Relaxed structures from a DFT study of Pd on Al's site at the intrinsic stacking fault on (111) in Al (Fm-3m)

They can include metastable forms, forms that only their symmetry keeps from distorting, and reference structures, such as a clean host or a free molecule. Many lattices were held, and may come from another functional. Learned potentials proposed many of the starting structures, and made any amorphous part.

A periodic cell with the fault and a point defect at one site (131 Al and 1 Pd atoms), relaxed in r2SCAN:
132
Lattice="8.4618 -4.8854 0 0 9.7708 0 0 0 25.3872" pbc="T T T"
Al 5.642 -3.256 2.285
Al 8.46 -3.256 2.285
Al 4.233 -0.816 2.286
Al 7.051 -0.815 2.285
Al 2.823 1.63 2.285
Al 5.641 1.629 2.285
Al 1.41 4.074 2.286
Al 4.232 4.07 2.285
Al 7.049 4.07 2.286
Al 0.001 6.514 2.285
Al 2.82 6.514 2.285
Al 1.41 8.954 2.285
Al 2.823 -1.629 4.593
Al 5.639 -1.627 4.592
Al 1.41 0.814 4.604
Al 4.233 0.813 4.593
Al 7.051 0.814 4.586
Al 0 3.26 4.593
Al 2.82 3.26 4.593
Al 5.643 3.258 4.592
Al 8.459 3.256 4.593
Al 1.41 5.698 4.592
Al 4.231 5.7 4.586
Al 7.049 5.698 4.593
Al 7.05 -2.442 6.897
Al -0.001 0 6.921
Al 2.821 0 6.921
Al 5.643 0.002 6.902
Al 8.459 0.001 6.902
Al 1.41 2.443 6.921
Al 4.233 2.444 6.897
Al 7.052 2.44 6.902
Al 2.823 4.886 6.902
Al 5.639 4.887 6.902
Al 1.41 7.326 6.897
Al 4.23 7.325 6.902
Al 5.658 -3.267 9.21
Al 1.41 -0.804 9.221
Al 4.255 -0.828 9.194
Al 7.068 -0.824 9.21
Al 0.009 1.623 9.221
Al 2.812 1.623 9.221
Al 5.624 1.619 9.21
Al 1.41 4.099 9.194
Al 4.214 4.061 9.21
Al 7.028 4.057 9.194
Al 0 6.534 9.21
Al 2.82 6.534 9.21
Pd 1.41 0.814 11.42
Al 7.079 -4.084 11.507
Al 2.818 -1.598 11.507
Al 5.643 -1.629 11.509
Al 4.203 0.802 11.507
Al 7.051 0.814 11.511
Al 0.025 3.239 11.507
Al 2.796 3.239 11.507
Al 5.64 3.256 11.509
Al 1.41 5.701 11.509
Al 4.231 5.7 11.511
Al 0.003 8.172 11.507
Al 1.41 -0.796 13.799
Al 4.245 -0.822 13.837
Al 7.065 -0.821 13.816
Al 0.015 1.62 13.799
Al 2.805 1.62 13.799
Al 5.629 1.62 13.816
Al 8.46 1.643 13.816
Al 1.41 4.087 13.837
Al 4.217 4.065 13.816
Al 7.038 4.063 13.837
Al 2.822 6.529 13.816
Al 5.653 6.505 13.816
Al 7.052 -4.07 16.14
Al 2.82 -1.629 16.14
Al 5.646 -1.631 16.134
Al 1.41 0.814 16.112
Al 4.231 0.815 16.14
Al 7.051 0.814 16.131
Al -0.001 3.256 16.14
Al 2.821 3.256 16.14
Al 5.636 3.254 16.134
Al 1.41 5.706 16.134
Al 4.231 5.7 16.131
Al 0.001 8.142 16.14
Al 4.232 -2.443 18.436
Al 7.049 -2.441 18.443
Al 2.822 -0.001 18.44
Al 5.642 -0.001 18.436
Al 1.41 2.444 18.44
Al 4.233 2.444 18.443
Al 7.051 2.442 18.436
Al 0 4.886 18.436
Al 2.821 4.886 18.436
Al 5.64 4.885 18.436
Al 8.46 4.885 18.44
Al 1.41 7.325 18.443
Al 5.64 -3.257 20.75
Al 4.232 -0.815 20.747
Al 7.051 -0.813 20.75
Al 5.642 1.629 20.75
Al 1.41 4.072 20.747
Al 4.232 4.072 20.75
Al 7.051 4.071 20.747
Al 0 6.513 20.75
Al 2.821 6.513 20.75
Al 8.458 -3.255 20.751
Al 2.824 1.63 20.751
Al 1.41 8.953 20.751
Al 2.823 -1.631 23.054
Al 5.64 -1.628 23.055
Al 1.41 0.814 23.059
Al 4.234 0.813 23.054
Al 7.051 0.814 23.057
Al -0.001 3.26 23.054
Al 2.821 3.26 23.054
Al 5.642 3.258 23.055
Al 8.46 3.255 23.054
Al 1.41 5.698 23.055
Al 4.231 5.7 23.057
Al 7.048 5.699 23.054
Al 4.231 -2.441 25.366
Al 7.053 -2.443 25.362
Al 2.824 -0.002 25.362
Al 5.64 -0.001 25.366
Al 1.41 2.447 25.362
Al 4.23 2.442 25.362
Al 7.051 2.444 25.366
Al 0.002 4.885 25.366
Al 2.819 4.885 25.366
Al 5.642 4.884 25.366
Al 8.458 4.883 25.362
Al 1.41 7.33 25.362

A periodic cell with the fault and a point defect at one site (131 Al and 1 Pd atoms), relaxed in r2SCAN:
132
Lattice="8.4618 -4.8854 0 0 9.7708 0 0 0 25.3872" pbc="T T T"
Al 5.641 -3.257 2.28
Al 8.46 -3.258 2.288
Al 4.233 -0.815 2.288
Al 7.051 -0.814 2.284
Al 2.821 1.628 2.298
Al 5.643 1.627 2.288
Al 1.41 4.074 2.288
Al 4.231 4.074 2.288
Al 7.052 4.072 2.284
Al 0 6.514 2.28
Al 2.821 6.513 2.284
Al 1.408 8.955 2.288
Al 2.821 -1.628 4.588
Al 5.642 -1.63 4.592
Al 1.41 0.814 4.612
Al 4.231 0.814 4.612
Al 7.054 0.814 4.592
Al 0.001 3.257 4.588
Al 2.821 3.257 4.612
Al 5.64 3.257 4.588
Al 8.461 3.255 4.592
Al 1.409 5.701 4.592
Al 4.232 5.701 4.592
Al 7.049 5.7 4.592
Al 7.069 -2.452 6.906
Al 4.23 -2.423 6.906
Al 2.821 0.013 6.912
Al 5.663 -0.013 6.897
Al 1.421 2.436 6.912
Al 4.22 2.436 6.912
Al 7.034 2.433 6.906
Al 0.017 4.875 6.906
Al 2.821 4.911 6.897
Al 5.624 4.875 6.906
Al 8.44 4.873 6.897
Al 1.411 7.348 6.906
Pd 2.821 1.628 9.117
Al 5.641 -3.257 9.196
Al 1.424 -0.786 9.194
Al 4.217 -0.786 9.194
Al 7.056 -0.817 9.195
Al 0.032 1.626 9.194
Al 5.609 1.626 9.194
Al 1.428 4.045 9.194
Al 4.213 4.045 9.194
Al 7.047 4.069 9.195
Al 0 6.514 9.196
Al 2.821 6.519 9.195
Al 7.064 -4.062 11.493
Al 5.627 -1.622 11.493
Al 8.447 -1.62 11.51
Al 1.426 0.823 11.479
Al 4.215 0.823 11.479
Al 7.039 0.823 11.493
Al 2.821 3.239 11.479
Al 5.656 3.266 11.51
Al 1.409 5.684 11.493
Al 4.232 5.684 11.493
Al 0.014 8.149 11.493
Al 2.821 8.125 11.51
Al 5.641 -3.257 13.822
Al 1.411 -0.815 13.829
Al 4.23 -0.815 13.829
Al 7.048 -0.812 13.823
Al 0 1.629 13.829
Al 2.821 1.628 13.803
Al 5.641 1.629 13.829
Al 1.41 4.071 13.829
Al 4.232 4.071 13.829
Al 7.055 4.073 13.823
Al 0 6.514 13.822
Al 2.821 6.51 13.823
Al 7.051 -4.071 16.139
Al 5.641 -1.629 16.139
Al 8.458 -1.627 16.143
Al 1.408 0.813 16.142
Al 4.233 0.813 16.142
Al 7.052 0.814 16.139
Al 2.821 3.259 16.142
Al 5.645 3.259 16.143
Al 1.41 5.7 16.139
Al 4.231 5.7 16.139
Al 0 8.142 16.139
Al 2.821 8.138 16.143
Al 7.051 -2.442 18.441
Al -0.001 0 18.44
Al 2.821 -0.005 18.443
Al 5.642 0 18.44
Al 8.461 0 18.441
Al 1.406 2.445 18.443
Al 4.235 2.445 18.443
Al 7.052 2.443 18.441
Al 2.821 4.886 18.44
Al 5.642 4.886 18.441
Al 1.41 7.327 18.441
Al 4.231 7.327 18.441
Al 8.459 -3.257 20.75
Al 4.233 -0.816 20.75
Al 5.644 1.628 20.75
Al 1.409 4.074 20.75
Al 4.232 4.074 20.75
Al 1.409 8.955 20.75
Al 5.641 -3.257 20.753
Al 7.051 -0.814 20.752
Al 2.821 1.628 20.754
Al 7.052 4.072 20.752
Al 0 6.514 20.753
Al 2.821 6.513 20.752
Al 7.053 -4.072 23.06
Al 2.821 -1.627 23.056
Al 5.641 -1.627 23.06
Al 1.407 0.812 23.056
Al 4.234 0.812 23.056
Al 7.05 0.814 23.06
Al 0.001 3.256 23.056
Al 2.821 3.261 23.056
Al 5.64 3.256 23.056
Al 1.412 5.699 23.06
Al 4.23 5.699 23.06
Al 0 8.144 23.06
Al 4.229 -2.443 25.367
Al 7.052 -2.442 25.367
Al 2.821 -0.003 25.366
Al 5.643 -0.001 25.369
Al 1.408 2.444 25.366
Al 4.233 2.444 25.366
Al 7.051 2.444 25.367
Al -0.001 4.884 25.367
Al 2.821 4.888 25.369
Al 5.642 4.884 25.367
Al 8.46 4.884 25.369
Al 1.412 7.328 25.367

A periodic cell with the fault and a point defect at one site (131 Al and 1 Pd atoms), relaxed in r2SCAN:
132
Lattice="8.4618 -4.8854 0 0 9.7708 0 0 0 25.3872" pbc="T T T"
Al 5.642 -3.257 2.285
Al 1.411 -0.815 2.31
Al 4.233 -0.814 2.287
Al 7.05 -0.813 2.287
Al 0 1.629 2.31
Al 2.82 1.628 2.285
Al 5.64 1.627 2.287
Al 1.412 4.073 2.287
Al 4.229 4.071 2.287
Al 7.051 4.071 2.31
Al 0 6.515 2.285
Al 2.821 6.512 2.287
Al 7.064 -4.078 4.613
Al 2.844 -1.642 4.588
Al 5.659 -1.638 4.599
Al 1.398 0.807 4.613
Al 4.213 0.804 4.599
Al 7.051 0.835 4.599
Al 2.803 3.247 4.599
Al 5.618 3.243 4.588
Al 0 3.284 4.588
Al 1.41 5.72 4.599
Al 4.248 5.689 4.599
Al 0 8.157 4.613
Pd 0 0 6.848
Al 7.068 -2.47 6.894
Al 4.231 -2.443 6.895
Al 2.789 0 6.894
Al 5.641 0 6.896
Al 1.394 2.415 6.894
Al 4.23 2.442 6.895
Al 7.067 2.47 6.894
Al 0 4.886 6.895
Al 2.821 4.885 6.896
Al 5.673 4.885 6.894
Al 1.394 7.356 6.894
Al 5.624 -3.247 9.192
Al 1.395 -0.805 9.158
Al 4.214 -0.805 9.182
Al 7.052 -0.833 9.182
Al 0 1.611 9.158
Al 2.838 1.638 9.192
Al 5.657 1.639 9.182
Al 1.409 4.052 9.182
Al 4.248 4.08 9.182
Al 7.067 4.08 9.158
Al 0 6.494 9.192
Al 2.804 6.524 9.182
Al 7.051 -4.071 11.481
Al 2.818 -1.627 11.499
Al 5.643 -1.626 11.5
Al 1.411 0.815 11.481
Al 4.232 0.811 11.5
Al 7.048 0.815 11.5
Al 0 3.254 11.499
Al 2.818 3.259 11.5
Al 5.643 3.258 11.499
Al 1.414 5.7 11.5
Al 4.23 5.696 11.5
Al 0 8.141 11.481
Al 5.64 -3.256 13.827
Al 1.413 -0.816 13.825
Al 4.231 -0.814 13.828
Al 7.051 -0.815 13.828
Al 0 1.631 13.825
Al 2.822 1.629 13.827
Al 5.642 1.628 13.828
Al 1.41 4.071 13.828
Al 4.231 4.071 13.828
Al 7.049 4.07 13.825
Al 0 6.512 13.827
Al 2.82 6.514 13.828
Al 7.048 -4.069 16.142
Al 2.821 -1.629 16.14
Al 5.64 -1.629 16.141
Al 1.414 0.816 16.142
Al 4.231 0.815 16.141
Al 7.052 0.813 16.141
Al 0 3.257 16.14
Al 2.822 3.257 16.141
Al 5.641 3.257 16.14
Al 1.41 5.699 16.141
Al 4.23 5.701 16.141
Al 0 8.138 16.142
Al 4.23 -2.442 18.443
Al 7.051 -2.44 18.441
Al 0 0 18.445
Al 2.823 0 18.441
Al 5.641 0 18.444
Al 1.411 2.445 18.441
Al 4.232 2.443 18.443
Al 7.05 2.441 18.441
Al 0 4.885 18.443
Al 2.821 4.885 18.444
Al 5.639 4.885 18.441
Al 1.412 7.326 18.441
Al 5.643 -3.258 20.752
Al 1.413 -0.816 20.752
Al 4.23 -0.815 20.756
Al 7.052 -0.815 20.756
Al 0 1.632 20.752
Al 2.819 1.628 20.752
Al 5.641 1.63 20.756
Al 1.409 4.07 20.756
Al 4.232 4.071 20.756
Al 7.048 4.069 20.752
Al 0 6.516 20.752
Al 2.82 6.515 20.756
Al 7.049 -4.07 23.062
Al 2.823 -1.63 23.063
Al 5.641 -1.63 23.061
Al 1.413 0.816 23.062
Al 4.23 0.815 23.061
Al 7.053 0.815 23.061
Al 0 3.26 23.063
Al 2.821 3.255 23.061
Al 5.639 3.255 23.063
Al 1.409 5.7 23.061
Al 4.232 5.701 23.061
Al 0 8.139 23.062
Al 4.23 -2.442 25.368
Al 7.052 -2.44 25.371
Al 0 0 25.382
Al 2.822 -0.001 25.371
Al 5.641 0 25.362
Al 1.41 2.445 25.371
Al 4.232 2.443 25.368
Al 7.049 2.442 25.371
Al 0 4.885 25.368
Al 2.821 4.885 25.362
Al 5.639 4.884 25.371
Al 1.412 7.327 25.371

A periodic cell with the fault and a point defect at one site (131 Al and 1 Pd atoms), relaxed in r2SCAN:
132
Lattice="8.4618 -4.8854 0 0 9.7708 0 0 0 25.3872" pbc="T T T"
Al 2.821 0.017 0.007
Al 1.425 2.434 0.007
Al 4.216 2.434 0.007
Al 5.641 -3.257 2.281
Al 1.426 -0.787 2.281
Al 4.215 -0.787 2.281
Al 7.052 -0.814 2.281
Al 0.031 1.628 2.281
Pd 2.821 1.628 2.286
Al 5.61 1.628 2.281
Al 1.426 4.044 2.281
Al 4.215 4.044 2.281
Al 7.051 4.071 2.281
Al 0 6.514 2.281
Al 2.821 6.514 2.281
Al 7.068 -4.063 4.573
Al 5.626 -1.619 4.573
Al 8.443 -1.618 4.583
Al 1.423 0.822 4.555
Al 4.218 0.822 4.555
Al 7.035 0.822 4.573
Al 2.821 3.242 4.555
Al 5.66 3.268 4.583
Al 1.411 5.682 4.573
Al 4.23 5.682 4.573
Al 2.821 8.121 4.583
Al 0.015 8.152 4.573
Al 7.05 -2.442 6.887
Al 0.002 0.001 6.889
Al 2.821 0 6.866
Al 5.639 0.001 6.889
Al 8.46 0.001 6.887
Al 1.41 2.443 6.866
Al 4.231 2.443 6.866
Al 7.053 2.443 6.887
Al 2.821 4.883 6.889
Al 5.643 4.887 6.887
Al 1.41 7.326 6.887
Al 4.231 7.326 6.887
Al 5.641 -3.257 9.191
Al 8.459 -3.256 9.185
Al 4.231 -0.817 9.185
Al 7.052 -0.814 9.188
Al 2.821 1.628 9.177
Al 5.644 1.63 9.185
Al 1.408 4.073 9.185
Al 4.233 4.073 9.185
Al 7.051 4.071 9.188
Al 0 6.514 9.191
Al 2.821 6.514 9.188
Al 1.41 8.954 9.185
Al 5.642 -1.628 11.501
Al 8.461 -1.628 11.501
Al 1.406 0.812 11.499
Al 4.235 0.812 11.499
Al 7.051 0.813 11.501
Al 2.821 3.262 11.499
Al 5.642 3.258 11.501
Al 8.461 3.258 11.501
Al 1.412 5.7 11.501
Al 4.23 5.7 11.501
Al 7.052 5.698 11.501
Al 2.821 8.141 11.501
Al 5.641 -3.257 13.831
Al 8.46 -3.257 13.829
Al 4.232 -0.816 13.829
Al 7.052 -0.815 13.83
Al 2.821 1.628 13.833
Al 5.643 1.629 13.829
Al 1.409 4.072 13.829
Al 4.232 4.072 13.829
Al 7.051 4.071 13.83
Al 0 6.514 13.831
Al 2.821 6.515 13.83
Al 1.41 8.955 13.829
Al 7.052 -4.072 16.148
Al 2.821 -1.627 16.144
Al 5.642 -1.627 16.148
Al 1.408 0.813 16.144
Al 4.234 0.813 16.144
Al 7.051 0.813 16.148
Al 0.001 3.256 16.144
Al 2.821 3.26 16.144
Al 5.64 3.256 16.144
Al 1.412 5.7 16.148
Al 4.23 5.7 16.148
Al -0.001 8.144 16.148
Al 4.23 -2.442 18.449
Al 7.052 -2.442 18.449
Al 2.821 -0.003 18.449
Al 1.407 2.444 18.449
Al 4.234 2.444 18.449
Al 7.051 2.443 18.449
Al 0 4.884 18.449
Al 5.641 4.884 18.449
Al 1.411 7.329 18.449
Al 5.645 -0.002 18.451
Al 2.821 4.889 18.451
Al 8.458 4.883 18.451
Al 5.641 -3.257 20.754
Al 8.46 -3.259 20.761
Al 4.234 -0.815 20.761
Al 7.051 -0.814 20.758
Al 2.821 1.628 20.769
Al 5.643 1.626 20.761
Al 1.411 4.074 20.761
Al 4.23 4.074 20.761
Al 7.052 4.071 20.758
Al 0 6.514 20.754
Al 2.821 6.514 20.758
Al 1.408 8.956 20.761
Al 2.821 -1.625 23.063
Al 5.642 -1.63 23.064
Al 1.411 0.814 23.086
Al 4.23 0.814 23.086
Al 7.053 0.814 23.064
Al 0.003 3.255 23.063
Al 2.821 3.256 23.086
Al 5.638 3.255 23.063
Al 8.461 3.255 23.064
Al 1.41 5.701 23.064
Al 4.232 5.701 23.064
Al 7.05 5.699 23.064
Al 7.068 -2.451 25.374
Al 4.23 -2.424 25.374
Al 5.66 -0.011 25.365
Al 7.035 2.434 25.374
Al 0.015 4.876 25.374
Al 2.821 4.908 25.365
Al 5.626 4.876 25.374
Al 8.443 4.874 25.365
Al 1.411 7.346 25.374

A periodic cell with the fault and a point defect at one site (131 Al and 1 Pd atoms), relaxed in r2SCAN:
132
Lattice="8.4618 -4.8854 0 0 9.7708 0 0 0 25.3872" pbc="T T T"
Al 5.622 -3.246 2.279
Al 1.396 -0.806 2.25
Al 4.215 -0.806 2.269
Al 7.052 -0.832 2.269
Al 0 1.611 2.25
Al 2.839 1.639 2.279
Al 5.656 1.638 2.269
Al 1.409 4.053 2.269
Al 4.247 4.079 2.269
Al 7.066 4.08 2.25
Al 0 6.492 2.279
Al 2.806 6.524 2.269
Al 7.052 -4.071 4.557
Al 2.817 -1.627 4.579
Al 5.639 -1.627 4.578
Al 1.41 0.814 4.557
Al 4.233 0.815 4.578
Al 7.051 0.812 4.578
Al 0 3.253 4.579
Al 2.822 3.258 4.578
Al 5.644 3.259 4.579
Al 1.41 5.698 4.578
Al 4.229 5.701 4.578
Al 0 8.143 4.557
Al 4.231 -2.443 6.889
Al 7.049 -2.441 6.886
Al 0 0 6.877
Al 2.823 0.001 6.886
Al 5.641 0 6.893
Al 1.413 2.444 6.886
Al 4.231 2.443 6.889
Al 7.051 2.44 6.886
Al 0 4.886 6.889
Al 2.821 4.885 6.893
Al 5.639 4.887 6.886
Al 1.41 7.325 6.886
Al 5.638 -3.255 9.187
Al 1.414 -0.816 9.188
Al 4.231 -0.815 9.188
Al 7.052 -0.814 9.188
Al 0 1.633 9.188
Al 2.824 1.63 9.187
Al 5.641 1.629 9.188
Al 1.409 4.071 9.188
Al 4.231 4.07 9.188
Al 7.048 4.069 9.188
Al 0 6.51 9.187
Al 2.821 6.515 9.188
Al 7.049 -4.07 11.505
Al 2.82 -1.628 11.505
Al 5.641 -1.629 11.503
Al 1.412 0.816 11.505
Al 4.231 0.815 11.503
Al 7.052 0.814 11.503
Al 0 3.257 11.505
Al 2.821 3.256 11.503
Al 5.641 3.257 11.505
Al 1.41 5.699 11.503
Al 4.231 5.7 11.503
Al 0 8.14 11.505
Al 5.641 -3.257 13.833
Al 1.412 -0.816 13.833
Al 4.231 -0.815 13.835
Al 7.052 -0.814 13.835
Al 0 1.631 13.833
Al 2.82 1.628 13.833
Al 5.641 1.629 13.835
Al 1.41 4.071 13.835
Al 4.231 4.07 13.835
Al 7.049 4.07 13.833
Al 0 6.514 13.833
Al 2.821 6.514 13.835
Al 5.641 -1.629 16.15
Al 4.231 0.815 16.15
Al 7.052 0.814 16.15
Al 2.821 3.256 16.15
Al 1.409 5.699 16.15
Al 4.231 5.701 16.15
Al 7.048 -4.069 16.15
Al 2.824 -1.63 16.151
Al 1.414 0.816 16.15
Al 0 3.26 16.151
Al 5.638 3.255 16.151
Al 0 8.138 16.15
Al 4.231 -2.443 18.449
Al 5.641 0 18.445
Al 4.231 2.443 18.449
Al 0 4.885 18.449
Al 2.821 4.885 18.445
Al 7.051 -2.44 18.452
Al 0 0 18.46
Al 2.823 -0.001 18.452
Al 1.41 2.445 18.452
Al 7.049 2.441 18.452
Al 5.639 4.884 18.452
Al 1.413 7.327 18.452
Al 5.644 -3.259 20.759
Al 1.41 -0.814 20.781
Al 4.233 -0.815 20.76
Al 7.051 -0.812 20.76
Al 0 1.628 20.781
Al 2.817 1.627 20.759
Al 5.639 1.627 20.76
Al 1.41 4.073 20.76
Al 4.229 4.07 20.76
Al 7.052 4.071 20.781
Al 0 6.517 20.759
Al 2.822 6.513 20.76
Al 7.066 -4.08 23.088
Al 2.839 -1.639 23.059
Al 5.656 -1.638 23.069
Al 1.396 0.806 23.088
Al 4.215 0.806 23.069
Al 7.052 0.832 23.069
Al 2.806 3.247 23.069
Al 5.622 3.246 23.059
Al 0 3.279 23.059
Al 1.409 5.718 23.069
Al 4.247 5.692 23.069
Al 0 8.159 23.088
Al 7.067 -2.47 25.363
Al 4.231 -2.443 25.363
Pd 0 0 25.363
Al 2.789 0 25.363
Al 5.641 0 25.363
Al 1.394 2.415 25.363
Al 4.231 2.443 25.363
Al 7.067 2.47 25.363
Al 0 4.885 25.363
Al 2.821 4.885 25.363
Al 5.673 4.885 25.363
Al 1.394 7.356 25.363
